Relaxed structures from a DFT study of an adlayer of (CH3)3CN on Mo/N-terminated β-Mo2N(001)

They can include metastable forms and reference structures, such as a clean host or a free molecule. Learned potentials proposed many of the starting structures, and made any amorphous part.

A slab (C28H63Mo108N61), relaxed in rev-vdW-DF2 with the first 108 atoms held:
260
Lattice="12.7318 0 0 0 12.7318 0 0 0 30" pbc="T T F"
Mo 2.132 0 6
Mo 6.376 0 6
Mo 10.62 0 6
Mo 2.132 4.244 6
Mo 6.376 4.244 6
Mo 10.62 4.244 6
Mo 2.132 8.488 6
Mo 6.376 8.488 6
Mo 10.62 8.488 6
N 0.01 0 6.094
N 4.254 0 6.094
N 8.498 0 6.094
N 0.01 4.244 6.094
N 4.254 4.244 6.094
N 8.498 4.244 6.094
N 0.01 8.488 6.094
N 4.254 8.488 6.094
N 8.498 8.488 6.094
Mo 0.01 2.122 6.189
Mo 4.254 2.122 6.189
Mo 8.498 2.122 6.189
Mo 0.01 6.366 6.189
Mo 4.254 6.366 6.189
Mo 8.498 6.366 6.189
Mo 0.01 10.61 6.189
Mo 4.254 10.61 6.189
Mo 8.498 10.61 6.189
Mo 2.132 2.122 7.997
Mo 6.376 2.122 7.997
Mo 10.62 2.122 7.997
Mo 2.132 6.366 7.997
Mo 6.376 6.366 7.997
Mo 10.62 6.366 7.997
Mo 2.132 10.61 7.997
Mo 6.376 10.61 7.997
Mo 10.62 10.61 7.997
N 2.132 0 8.091
N 6.376 0 8.091
N 10.62 0 8.091
N 2.132 4.244 8.091
N 6.376 4.244 8.091
N 10.62 4.244 8.091
N 2.132 8.488 8.091
N 6.376 8.488 8.091
N 10.62 8.488 8.091
Mo 0.01 0 8.185
Mo 4.254 0 8.185
Mo 8.498 0 8.185
Mo 0.01 4.244 8.185
Mo 4.254 4.244 8.185
Mo 8.498 4.244 8.185
Mo 0.01 8.488 8.185
Mo 4.254 8.488 8.185
Mo 8.498 8.488 8.185
Mo 0.01 2.122 9.993
Mo 4.254 2.122 9.993
Mo 8.498 2.122 9.993
Mo 0.01 6.366 9.993
Mo 4.254 6.366 9.993
Mo 8.498 6.366 9.993
Mo 0.01 10.61 9.993
Mo 4.254 10.61 9.993
Mo 8.498 10.61 9.993
N 2.132 2.122 10.088
N 6.376 2.122 10.088
N 10.62 2.122 10.088
N 2.132 6.366 10.088
N 6.376 6.366 10.088
N 10.62 6.366 10.088
N 2.132 10.61 10.088
N 6.376 10.61 10.088
N 10.62 10.61 10.088
Mo 2.132 0 10.182
Mo 6.376 0 10.182
Mo 10.62 0 10.182
Mo 2.132 4.244 10.182
Mo 6.376 4.244 10.182
Mo 10.62 4.244 10.182
Mo 2.132 8.488 10.182
Mo 6.376 8.488 10.182
Mo 10.62 8.488 10.182
Mo 0.01 0 11.99
Mo 4.254 0 11.99
Mo 8.498 0 11.99
Mo 0.01 4.244 11.99
Mo 4.254 4.244 11.99
Mo 8.498 4.244 11.99
Mo 0.01 8.488 11.99
Mo 4.254 8.488 11.99
Mo 8.498 8.488 11.99
N 0.01 2.122 12.084
N 4.254 2.122 12.084
N 8.498 2.122 12.084
N 0.01 6.366 12.084
N 4.254 6.366 12.084
N 8.498 6.366 12.084
N 0.01 10.61 12.084
N 4.254 10.61 12.084
N 8.498 10.61 12.084
Mo 2.132 2.122 12.178
Mo 6.376 2.122 12.178
Mo 10.62 2.122 12.178
Mo 2.132 6.366 12.178
Mo 6.376 6.366 12.178
Mo 10.62 6.366 12.178
Mo 2.132 10.61 12.178
Mo 6.376 10.61 12.178
Mo 10.62 10.61 12.178
Mo 6.37 4.23 13.999
Mo 10.636 4.263 14.032
Mo 2.133 8.508 14.038
Mo 10.614 8.487 14.048
N -0.001 12.716 14.039
Mo 2.128 12.72 14.01
Mo 6.379 0.008 14.112
N 8.509 0.011 14.051
N 4.25 4.222 14.061
N 8.501 4.247 14.132
N 0.027 4.266 14.059
N 4.257 8.502 14.058
N 8.488 8.468 14.06
Mo 0.021 2.122 14.159
Mo 4.316 2.061 14.193
Mo 8.431 2.161 14.214
Mo 2.14 4.246 14.186
Mo 8.607 6.335 14.216
Mo 4.239 6.372 14.164
Mo 12.706 6.402 14.249
N 0.007 8.495 14.161
Mo 6.368 8.514 14.181
Mo 0.001 10.575 14.189
Mo 8.507 10.607 14.165
Mo 4.223 10.659 14.199
N 4.244 12.726 14.182
Mo 10.623 12.709 14.175
Mo 2.01 2.111 15.948
Mo 6.422 2.11 15.912
Mo 10.765 2.151 15.944
Mo 2.158 6.386 15.927
Mo 6.263 6.362 15.936
Mo 10.61 6.362 15.947
Mo 12.679 0.187 16.028
Mo 2.228 10.637 15.982
Mo 10.467 10.597 15.967
Mo 6.485 10.659 15.978
Mo 8.455 12.557 16.036
N 2.11 0.041 16.078
Mo 0.065 4.034 16.055
N 6.359 4.214 16.082
N 10.628 4.273 16.124
Mo 4.189 4.465 16.05
Mo 4.263 8.271 16.064
N 2.113 8.485 16.134
N 10.585 8.464 16.143
Mo 8.415 8.67 16.061
N 6.254 0.034 16.209
N 10.579 0.025 16.292
N 2.126 4.279 16.342
N 6.346 8.505 16.32
Mo 8.464 4.25 16.398
Mo 12.708 8.446 16.474
Mo 4.179 12.635 16.788
N 0.017 2.076 17.186
N 4.589 6.341 17.22
N 8.544 10.624 17.177
N 3.23 10.994 17.627
H 5.949 2.599 18.064
N 8.546 4.301 18.169
N 12.612 8.351 18.249
H 3.436 8.413 18.31
H 10.749 11.709 18.339
N 4.497 0.598 18.379
H 4.786 4.008 18.396
H 6.368 4.814 18.549
H 5.441 9.769 18.479
H 10.839 9.937 18.499
H 8.759 0.219 18.552
C 8.818 10.783 18.638
H 0.441 12.552 18.637
H 1.89 0.843 18.722
H 7.032 1.348 18.747
C 0.016 1.954 18.673
H 10.567 2.256 18.652
H 10.66 5.755 18.714
C 4.631 6.114 18.69
H 1.85 9.059 18.721
H 10.993 4.037 18.761
H 2.537 6.708 18.793
H 7.18 12.156 18.84
H 0.172 4.126 18.88
C 5.338 4.804 18.923
H 2.804 4.971 18.876
C 10.327 10.839 18.862
C 6.234 2.052 18.982
H 1.697 3.258 18.962
H 6.408 7.307 18.963
H 10.315 7.683 18.961
H 8.485 8.676 19.013
C 2.901 9.064 19.021
C 3.472 10.459 18.96
H 11.082 0.629 19.087
C 0.856 0.751 19.075
H 5.396 11.406 19.135
C 8.247 12.12 19.081
C 11.332 1.689 19.201
H 3.468 2.822 19.223
C 3.204 5.942 19.201
C 4.964 10.412 19.235
C 0.647 3.214 19.266
C 10.527 4.845 19.317
H 7.084 9.699 19.326
C 5.432 7.172 19.448
C 8.167 9.647 19.418
C 5.005 1.314 19.531
C 9.042 4.551 19.509
H 0.272 6.064 19.471
H 8.383 6.627 19.479
H 4.94 8.132 19.495
H 6.621 2.794 19.68
C 12.342 8.139 19.675
C 10.826 7.952 19.893
H 10.562 10.961 19.932
H 1.69 11.251 19.895
C 3.895 2.242 20.044
H 8.949 2.392 19.993
H 5.332 4.55 19.993
H 3.015 8.629 20.025
C 2.771 11.298 20.035
H 3.086 12.339 19.979
H 12.524 10.285 20.129
H 0.854 0.626 20.171
C 8.357 5.763 20.152
C 0.348 6.891 20.186
H 5.179 10.024 20.244
H 8.391 12.297 20.161
H 11.257 1.939 20.271
H 11.041 4.973 20.28
H 3.158 5.977 20.302
H 10.373 8.864 20.279
H 0.592 3.232 20.367
H 7.317 5.536 20.398
H 1.401 7.115 20.355
H 3.092 1.645 20.497
C 8.856 3.363 20.487
H 5.598 6.84 20.487
H 8.426 9.682 20.489
H 10.647 7.167 20.633
C 0.05 9.318 20.575
H 6.244 12.51 20.572
C 5.461 0.508 20.777
H 4.28 2.928 20.811
H 1.123 9.302 20.779
H 7.874 3.411 20.978
H 3.013 10.903 21.036
H 8.874 6.023 21.089
H 12.649 6.577 21.149
H 9.615 3.426 21.282
H 4.622 12.729 21.263
H 5.868 1.239 21.493
H 12.259 9.232 21.54

A slab (C28H63Mo108N61), relaxed in rev-vdW-DF2 with the first 108 atoms held:
260
Lattice="12.7318 0 0 0 12.7318 0 0 0 30" pbc="T T F"
Mo 2.132 0 6
Mo 6.376 0 6
Mo 10.62 0 6
Mo 2.132 4.244 6
Mo 6.376 4.244 6
Mo 10.62 4.244 6
Mo 2.132 8.488 6
Mo 6.376 8.488 6
Mo 10.62 8.488 6
N 0.01 0 6.094
N 4.254 0 6.094
N 8.498 0 6.094
N 0.01 4.244 6.094
N 4.254 4.244 6.094
N 8.498 4.244 6.094
N 0.01 8.488 6.094
N 4.254 8.488 6.094
N 8.498 8.488 6.094
Mo 0.01 2.122 6.189
Mo 4.254 2.122 6.189
Mo 8.498 2.122 6.189
Mo 0.01 6.366 6.189
Mo 4.254 6.366 6.189
Mo 8.498 6.366 6.189
Mo 0.01 10.61 6.189
Mo 4.254 10.61 6.189
Mo 8.498 10.61 6.189
Mo 2.132 2.122 7.997
Mo 6.376 2.122 7.997
Mo 10.62 2.122 7.997
Mo 2.132 6.366 7.997
Mo 6.376 6.366 7.997
Mo 10.62 6.366 7.997
Mo 2.132 10.61 7.997
Mo 6.376 10.61 7.997
Mo 10.62 10.61 7.997
N 2.132 0 8.091
N 6.376 0 8.091
N 10.62 0 8.091
N 2.132 4.244 8.091
N 6.376 4.244 8.091
N 10.62 4.244 8.091
N 2.132 8.488 8.091
N 6.376 8.488 8.091
N 10.62 8.488 8.091
Mo 0.01 0 8.185
Mo 4.254 0 8.185
Mo 8.498 0 8.185
Mo 0.01 4.244 8.185
Mo 4.254 4.244 8.185
Mo 8.498 4.244 8.185
Mo 0.01 8.488 8.185
Mo 4.254 8.488 8.185
Mo 8.498 8.488 8.185
Mo 0.01 2.122 9.993
Mo 4.254 2.122 9.993
Mo 8.498 2.122 9.993
Mo 0.01 6.366 9.993
Mo 4.254 6.366 9.993
Mo 8.498 6.366 9.993
Mo 0.01 10.61 9.993
Mo 4.254 10.61 9.993
Mo 8.498 10.61 9.993
N 2.132 2.122 10.088
N 6.376 2.122 10.088
N 10.62 2.122 10.088
N 2.132 6.366 10.088
N 6.376 6.366 10.088
N 10.62 6.366 10.088
N 2.132 10.61 10.088
N 6.376 10.61 10.088
N 10.62 10.61 10.088
Mo 2.132 0 10.182
Mo 6.376 0 10.182
Mo 10.62 0 10.182
Mo 2.132 4.244 10.182
Mo 6.376 4.244 10.182
Mo 10.62 4.244 10.182
Mo 2.132 8.488 10.182
Mo 6.376 8.488 10.182
Mo 10.62 8.488 10.182
Mo 0.01 0 11.99
Mo 4.254 0 11.99
Mo 8.498 0 11.99
Mo 0.01 4.244 11.99
Mo 4.254 4.244 11.99
Mo 8.498 4.244 11.99
Mo 0.01 8.488 11.99
Mo 4.254 8.488 11.99
Mo 8.498 8.488 11.99
N 0.01 2.122 12.084
N 4.254 2.122 12.084
N 8.498 2.122 12.084
N 0.01 6.366 12.084
N 4.254 6.366 12.084
N 8.498 6.366 12.084
N 0.01 10.61 12.084
N 4.254 10.61 12.084
N 8.498 10.61 12.084
Mo 2.132 2.122 12.178
Mo 6.376 2.122 12.178
Mo 10.62 2.122 12.178
Mo 2.132 6.366 12.178
Mo 6.376 6.366 12.178
Mo 10.62 6.366 12.178
Mo 2.132 10.61 12.178
Mo 6.376 10.61 12.178
Mo 10.62 10.61 12.178
Mo 6.375 4.234 13.958
N 0.016 4.259 14.021
Mo 2.124 8.497 13.95
Mo 6.381 8.489 14.017
N 8.489 8.467 14.033
N 0.01 12.703 14.044
Mo 2.128 12.726 14.009
N 4.258 0.01 14.104
Mo 6.379 0.015 14.055
N 8.513 0.011 14.05
Mo 0.004 2.115 14.147
N 4.26 4.244 14.113
N 8.492 4.243 14.135
Mo 2.128 4.27 14.107
Mo 10.633 4.276 14.065
N 4.247 8.506 14.069
Mo 4.343 2.109 14.241
Mo 8.46 2.163 14.213
Mo 8.517 6.335 14.235
Mo 0 6.412 14.22
Mo 4.251 6.366 14.241
N 0.015 8.48 14.177
Mo 10.592 8.458 14.157
Mo 0.025 10.55 14.207
Mo 4.179 10.623 14.231
Mo 8.513 10.61 14.156
Mo 10.624 12.73 14.156
Mo 1.965 2.096 15.925
Mo 6.418 2.097 15.932
Mo 10.722 2.144 15.903
Mo 2.147 6.357 15.925
Mo 6.359 6.363 15.909
Mo 2.137 10.595 15.911
Mo 6.548 10.609 15.931
Mo 10.599 10.611 15.927
Mo 12.653 0.176 16.025
Mo 0.026 4.066 16.008
N 6.397 4.231 16.023
Mo 10.666 6.367 15.959
N 2.107 8.47 16.022
Mo 8.564 8.69 16.032
Mo 8.526 12.54 16.033
N 10.616 4.265 16.146
N 6.405 8.469 16.09
N 2.077 12.701 16.086
N 6.365 0.01 16.156
N 2.146 4.258 16.214
Mo 4.249 8.451 16.244
N 10.589 0.012 16.294
Mo 4.263 4.043 16.327
N 10.671 8.482 16.272
Mo 4.202 12.678 16.34
Mo 8.489 4.344 16.409
Mo 0.025 8.494 16.54
N 0.112 2.097 17.132
N 8.312 10.64 17.181
H 3.045 10.117 17.705
H 5.673 5.653 17.92
N 4.503 3.604 18.036
H 3.238 5.688 17.965
N 4.259 8.138 17.989
H 6.446 7.328 18.133
N 4.052 12.415 18.102
H 5.746 1.26 18.239
N 8.565 4.561 18.175
H 6.945 2.657 18.348
N 0.065 8.558 18.314
H 1.703 11.172 18.446
H 10.441 11.829 18.448
H 11.062 4.273 18.524
H 10.586 10.049 18.498
H 5.442 10.329 18.477
C 0.1 2.047 18.615
H 10.688 2.502 18.569
H 10.746 5.998 18.648
C 5.83 6.529 18.586
C 2.619 10.595 18.62
C 8.542 10.803 18.638
H 8.508 0.242 18.677
H 1.874 0.779 18.708
H 6.897 12.237 18.747
H 0.322 12.642 18.667
H 1.828 3.34 18.798
H 0.302 4.225 18.773
C 6.149 2.077 18.857
C 3.21 6.262 18.908
H 2.341 6.927 18.902
C 10.04 10.915 18.905
H 11.076 0.838 19.004
C 4.473 7.146 18.999
H 8.561 8.692 19.014
C 0.84 0.801 19.071
C 11.4 1.879 19.127
C 0.788 3.31 19.148
H 10.517 8.069 19.09
H 6.948 9.396 19.148
C 7.925 12.128 19.096
C 10.651 5.035 19.181
C 3.747 11.479 19.168
H 3.426 1.55 19.327
C 5.006 3.02 19.257
H 2.387 9.731 19.25
H 6.411 6.166 19.425
C 8.003 9.572 19.369
C 5.016 10.685 19.425
C 9.174 4.751 19.482
H 12.447 10.825 19.609
H 6.618 1.613 19.74
H 3.094 5.527 19.719
H 8.581 6.85 19.657
H 9.071 2.571 19.808
C 12.536 8.628 19.754
H 6.487 4.458 19.9
H 5.738 11.325 19.941
C 3.896 2.276 19.99
C 11.084 8.156 20.023
H 10.243 10.967 19.985
H 11.253 5.084 20.102
H 4.804 9.836 20.07
H 0.813 0.719 20.169
H 11.329 2.131 20.195
H 0.63 6.652 20.208
H 7.953 12.234 20.195
H 0.774 3.349 20.251
C 5.569 4.014 20.277
C 8.638 5.954 20.283
C 0.013 10.055 20.325
H 3.148 2.985 20.369
C 9.002 3.5 20.38
H 4.845 4.794 20.529
H 11.099 7.174 20.5
C 4.61 7.623 20.463
H 1.767 8 20.505
H 8.136 9.643 20.462
C 0.718 7.69 20.56
H 5.556 8.155 20.632
H 1.057 10.23 20.602
C 3.352 11.995 20.572
H 2.486 12.655 20.595
H 7.658 5.759 20.732
H 10.548 8.84 20.692
H 3.774 8.266 20.771
H 4.329 1.753 20.852
H 8.028 3.515 20.879
H 4.199 12.502 21.048
H 9.327 6.154 21.117
H 4.608 6.743 21.122
H 5.804 3.461 21.2
H 9.776 3.496 21.162
H 12.143 10.174 21.239
H 3.12 11.11 21.186
H 0.409 7.728 21.617

A slab (C28H63Mo108N61), relaxed in rev-vdW-DF2 with the first 108 atoms held:
260
Lattice="12.7318 0 0 0 12.7318 0 0 0 30" pbc="T T F"
Mo 2.132 0 6
Mo 6.376 0 6
Mo 10.62 0 6
Mo 2.132 4.244 6
Mo 6.376 4.244 6
Mo 10.62 4.244 6
Mo 2.132 8.488 6
Mo 6.376 8.488 6
Mo 10.62 8.488 6
N 0.01 0 6.094
N 4.254 0 6.094
N 8.498 0 6.094
N 0.01 4.244 6.094
N 4.254 4.244 6.094
N 8.498 4.244 6.094
N 0.01 8.488 6.094
N 4.254 8.488 6.094
N 8.498 8.488 6.094
Mo 0.01 2.122 6.189
Mo 4.254 2.122 6.189
Mo 8.498 2.122 6.189
Mo 0.01 6.366 6.189
Mo 4.254 6.366 6.189
Mo 8.498 6.366 6.189
Mo 0.01 10.61 6.189
Mo 4.254 10.61 6.189
Mo 8.498 10.61 6.189
Mo 2.132 2.122 7.997
Mo 6.376 2.122 7.997
Mo 10.62 2.122 7.997
Mo 2.132 6.366 7.997
Mo 6.376 6.366 7.997
Mo 10.62 6.366 7.997
Mo 2.132 10.61 7.997
Mo 6.376 10.61 7.997
Mo 10.62 10.61 7.997
N 2.132 0 8.091
N 6.376 0 8.091
N 10.62 0 8.091
N 2.132 4.244 8.091
N 6.376 4.244 8.091
N 10.62 4.244 8.091
N 2.132 8.488 8.091
N 6.376 8.488 8.091
N 10.62 8.488 8.091
Mo 0.01 0 8.185
Mo 4.254 0 8.185
Mo 8.498 0 8.185
Mo 0.01 4.244 8.185
Mo 4.254 4.244 8.185
Mo 8.498 4.244 8.185
Mo 0.01 8.488 8.185
Mo 4.254 8.488 8.185
Mo 8.498 8.488 8.185
Mo 0.01 2.122 9.993
Mo 4.254 2.122 9.993
Mo 8.498 2.122 9.993
Mo 0.01 6.366 9.993
Mo 4.254 6.366 9.993
Mo 8.498 6.366 9.993
Mo 0.01 10.61 9.993
Mo 4.254 10.61 9.993
Mo 8.498 10.61 9.993
N 2.132 2.122 10.088
N 6.376 2.122 10.088
N 10.62 2.122 10.088
N 2.132 6.366 10.088
N 6.376 6.366 10.088
N 10.62 6.366 10.088
N 2.132 10.61 10.088
N 6.376 10.61 10.088
N 10.62 10.61 10.088
Mo 2.132 0 10.182
Mo 6.376 0 10.182
Mo 10.62 0 10.182
Mo 2.132 4.244 10.182
Mo 6.376 4.244 10.182
Mo 10.62 4.244 10.182
Mo 2.132 8.488 10.182
Mo 6.376 8.488 10.182
Mo 10.62 8.488 10.182
Mo 0.01 0 11.99
Mo 4.254 0 11.99
Mo 8.498 0 11.99
Mo 0.01 4.244 11.99
Mo 4.254 4.244 11.99
Mo 8.498 4.244 11.99
Mo 0.01 8.488 11.99
Mo 4.254 8.488 11.99
Mo 8.498 8.488 11.99
N 0.01 2.122 12.084
N 4.254 2.122 12.084
N 8.498 2.122 12.084
N 0.01 6.366 12.084
N 4.254 6.366 12.084
N 8.498 6.366 12.084
N 0.01 10.61 12.084
N 4.254 10.61 12.084
N 8.498 10.61 12.084
Mo 2.132 2.122 12.178
Mo 6.376 2.122 12.178
Mo 10.62 2.122 12.178
Mo 2.132 6.366 12.178
Mo 6.376 6.366 12.178
Mo 10.62 6.366 12.178
Mo 2.132 10.61 12.178
Mo 6.376 10.61 12.178
Mo 10.62 10.61 12.178
Mo 6.392 4.226 13.972
Mo 10.634 4.259 14.043
Mo 2.125 8.512 13.961
N 4.249 8.462 14.045
N 0.005 12.725 14.032
N 8.488 0.013 14.05
Mo 10.605 0.022 14.126
N 4.26 4.209 14.059
N 8.508 4.248 14.13
N 0.031 4.264 14.053
N 8.481 8.475 14.058
Mo 10.601 8.466 14.054
Mo 2.157 12.706 14.13
N 4.256 12.701 14.135
Mo 0.001 2.126 14.15
Mo 8.432 2.143 14.212
Mo 2.147 4.211 14.186
Mo 4.231 6.335 14.151
Mo 8.606 6.347 14.238
Mo 12.689 6.413 14.24
N 0.005 8.496 14.155
Mo 6.373 8.519 14.178
Mo 0.025 10.57 14.192
Mo 8.533 10.617 14.162
Mo 6.35 12.725 14.162
Mo 4.319 2.109 14.251
Mo 4.186 10.569 14.27
Mo 6.419 2.145 15.947
Mo 10.776 2.135 15.925
Mo 6.299 6.315 15.913
Mo 2.1 6.372 15.877
Mo 10.627 6.381 15.944
Mo 10.655 10.619 15.892
Mo 0.041 0.163 16.01
Mo 1.964 2.127 15.977
Mo 0.052 4.075 16.045
Mo 4.356 8.167 16.039
N 2.143 8.468 16.023
Mo 2.058 10.634 15.967
N 6.399 4.216 16.062
N 10.646 4.279 16.142
Mo 4.214 4.468 16.057
Mo 8.486 8.759 16.066
Mo 6.491 10.657 16.088
Mo 8.476 12.501 16.053
N 2.169 0.032 16.23
N 10.615 0.004 16.213
N 10.636 8.488 16.161
N 6.361 0.098 16.296
N 2.135 4.279 16.342
N 6.427 8.461 16.312
Mo 8.534 4.225 16.419
Mo 0.048 8.53 16.459
N 4.275 11.047 16.649
Mo 4.243 0.489 16.667
N 12.68 2.055 17.151
N 4.738 6.272 17.287
N 8.248 10.648 17.292
H 3.056 8.596 17.89
H 4.915 8.593 18.041
H 10.685 11.522 17.953
H 1.779 10.581 18.088
C 4.018 10.573 18.076
N 8.56 4.269 18.199
N 0.06 8.502 18.237
H 4.791 3.833 18.274
C 3.954 9.077 18.302
H 10.636 9.746 18.33
N 4.202 1.031 18.36
H 6.093 10.475 18.503
H 2.567 12.15 18.521
H 8.709 0.273 18.597
H 10.817 0.658 18.599
C 12.523 1.962 18.634
H 10.352 2.375 18.558
H 6.36 4.596 18.579
H 2.679 5.154 18.599
C 10.285 10.743 18.63
C 2.667 11.074 18.584
H 12.507 4.115 18.702
C 4.686 5.967 18.741
C 8.757 10.811 18.684
H 0.272 12.576 18.731
H 9.457 6.721 18.814
H 1.673 0.944 18.877
C 5.31 4.593 18.894
H 0.94 6.198 18.942
H 7.71 6.552 18.874
C 5.21 10.972 18.936
H 5.391 12.044 18.928
C 11.066 1.651 18.986
H 1.352 3.398 18.965
H 10.885 4.67 19.045
H 11.926 6.188 19.044
H 2.759 6.884 18.979
H 8.447 8.722 19.13
C 0.625 0.801 19.163
H 3.223 3.243 19.236
C 0.292 3.283 19.199
C 3.227 5.914 19.174
H 6.126 7.604 19.18
C 8.346 12.177 19.236
H 6.253 2.305 19.259
H 7.26 12.252 19.278
C 8.627 6.314 19.417
H 3.895 8.908 19.381
C 8.814 4.801 19.532
C 0.1 6.528 19.551
C 0.025 8.051 19.623
C 8.277 9.691 19.616
H 2.532 10.756 19.627
H 10.749 10.974 19.602
C 5.446 6.925 19.707
C 4.302 1.411 19.777
H 10.574 8.155 19.754
H 5.226 4.259 19.932
C 10.263 4.559 19.932
H 7.214 9.766 19.866
H 5.094 10.606 19.968
H 10.917 1.624 20.079
C 5.779 1.739 20.07
C 3.362 2.591 20.097
H 2.144 8.431 20.069
H 6.349 0.815 20.213
H 3.112 5.69 20.248
H 8.757 12.341 20.248
H 0.552 0.718 20.261
H 0.144 3.384 20.287
H 4.758 7.528 20.314
H 2.383 2.215 20.406
H 10.409 3.563 20.356
H 6.053 6.346 20.415
H 8.625 6.799 20.406
C 11.451 8.392 20.361
C 1.155 8.639 20.481
H 8.081 3.087 20.642
H 0.156 6.069 20.551
H 1.027 9.727 20.581
H 8.843 9.706 20.562
C 7.99 4.181 20.676
H 6.935 4.45 20.67
H 10.567 5.299 20.685
H 11.413 9.447 20.655
H 2.858 12.719 20.666
C 3.881 0.344 20.828
H 3.761 3.181 20.935
H 4.56 12.225 20.891
H 5.855 2.316 21.003
H 11.404 7.787 21.281
H 1.105 8.198 21.488
H 8.421 4.527 21.629
H 3.901 0.852 21.805
